Relaxed surfaces of Cu2PtAl (I-4m2)

Miller indices refer to the conventional cell with roughly a = 3.7 Å, c = 7.4 Å. A slab's termination, or an adsorbate's site, needn't be the most stable one. Unless it was free, the lattice is the bulk crystal's, which may come from another functional.

A (112) slab (4 Al, 8 Cu and 4 Pt atoms), relaxed in RPBE:
16
Lattice="4.61 0 0 0 5.4254 0 0 0 20.8" pbc="T T F"
Cu 3.997 4.028 7.045
Al 3.995 1.299 7.122
Cu 1.709 2.725 7.105
Pt 1.719 0.007 7.188
Cu 0.009 0.01 9.314
Cu 2.316 1.399 9.341
Pt 0.022 2.722 9.313
Al 2.333 4.086 9.288
Pt 2.991 0.01 11.487
Al 0.681 1.373 11.512
Cu 3.004 2.723 11.486
Cu 0.697 4.112 11.459
Pt 1.294 2.719 13.612
Cu 1.304 0.013 13.695
Al 3.628 4.012 13.678
Cu 3.627 1.315 13.755

A (112) slab with H added as an adsorbate (8 Al, 16 Cu, 1 H and 8 Pt atoms), relaxed in RPBE with the first 16 atoms held:
33
Lattice="4.61 5.4254 0 -4.61 5.4254 0 0 0 20.8" pbc="T T F"
Cu -0.613 4.028 5.795
Cu -0.613 9.453 5.795
Al -0.615 1.299 5.872
Cu 1.709 2.725 5.855
Pt -2.891 5.432 5.938
Pt 1.719 5.432 5.938
Al -0.615 6.724 5.872
Cu 1.709 8.151 5.855
Al -2.277 4.086 8.038
Al 2.333 4.086 8.038
Cu 0.009 0.01 8.064
Pt 0.022 2.722 8.063
Cu 0.009 5.436 8.064
Cu -2.294 6.825 8.091
Cu 2.316 6.825 8.091
Pt 0.022 8.148 8.063
Al 0.686 1.372 10.244
Cu -1.593 2.717 10.239
Cu 0.705 4.099 10.225
Pt -1.624 5.437 10.229
Pt 3.01 5.448 10.243
Cu -1.627 8.149 10.231
Cu 0.694 9.536 10.22
Al 0.68 6.794 10.258
Pt 1.294 2.701 12.404
Al -0.97 4.02 12.408
Cu 1.339 5.414 12.437
Pt 1.322 8.126 12.36
Al -0.983 9.4 12.415
Cu -3.28 5.397 12.469
Cu -0.94 6.724 12.487
Cu -0.987 1.28 12.557
H 0.702 1.38 13.419

A (112) slab with H added as an adsorbate (8 Al, 16 Cu, 1 H and 8 Pt atoms), relaxed in RPBE with the first 16 atoms held:
33
Lattice="4.61 5.4254 0 -4.61 5.4254 0 0 0 20.8" pbc="T T F"
Cu -0.613 4.028 5.795
Cu -0.613 9.453 5.795
Al -0.615 1.299 5.872
Cu 1.709 2.725 5.855
Pt -2.891 5.432 5.938
Pt 1.719 5.432 5.938
Al -0.615 6.724 5.872
Cu 1.709 8.151 5.855
Al -2.277 4.086 8.038
Al 2.333 4.086 8.038
Cu 0.009 0.01 8.064
Pt 0.022 2.722 8.063
Cu 0.009 5.436 8.064
Cu -2.294 6.825 8.091
Cu 2.316 6.825 8.091
Pt 0.022 8.148 8.063
Cu -1.621 2.715 10.223
Cu 0.693 4.071 10.242
Pt -1.619 5.43 10.216
Pt 2.989 5.433 10.234
Cu -1.619 8.143 10.222
Cu 0.696 9.548 10.222
Al 0.683 1.371 10.27
Al 0.66 6.784 10.272
Pt 1.305 2.708 12.429
Al -0.968 3.996 12.406
Cu 1.291 5.421 12.433
Pt 1.283 8.13 12.361
Al -0.985 9.427 12.408
Cu -1.013 1.309 12.483
Cu -3.281 5.393 12.485
Cu -0.979 6.712 12.56
H -2.699 6.819 13.433

A (112) slab with H added as an adsorbate (8 Al, 16 Cu, 1 H and 8 Pt atoms), relaxed in RPBE with the first 16 atoms held:
33
Lattice="4.61 5.4254 0 -4.61 5.4254 0 0 0 20.8" pbc="T T F"
Cu -0.613 4.028 5.795
Cu -0.613 9.453 5.795
Al -0.615 1.299 5.872
Cu 1.709 2.725 5.855
Pt -2.891 5.432 5.938
Pt 1.719 5.432 5.938
Al -0.615 6.724 5.872
Cu 1.709 8.151 5.855
Al -2.277 4.086 8.038
Al 2.333 4.086 8.038
Cu 0.009 0.01 8.064
Pt 0.022 2.722 8.063
Cu 0.009 5.436 8.064
Cu -2.294 6.825 8.091
Cu 2.316 6.825 8.091
Pt 0.022 8.148 8.063
Al 0.677 1.369 10.243
Cu -1.607 2.731 10.226
Cu 0.681 4.115 10.213
Pt -1.623 5.447 10.235
Cu -1.585 8.148 10.239
Cu 0.692 9.552 10.201
Pt 2.967 5.442 10.263
Al 0.675 6.806 10.267
Pt 1.344 2.68 12.328
Pt 1.355 8.199 12.349
Al -0.923 4.017 12.405
Cu -3.275 5.445 12.447
Al -0.95 9.432 12.425
Cu -0.949 1.331 12.507
Cu 1.369 5.443 12.48
Cu -0.93 6.75 12.571
H -0.079 5.496 13.406
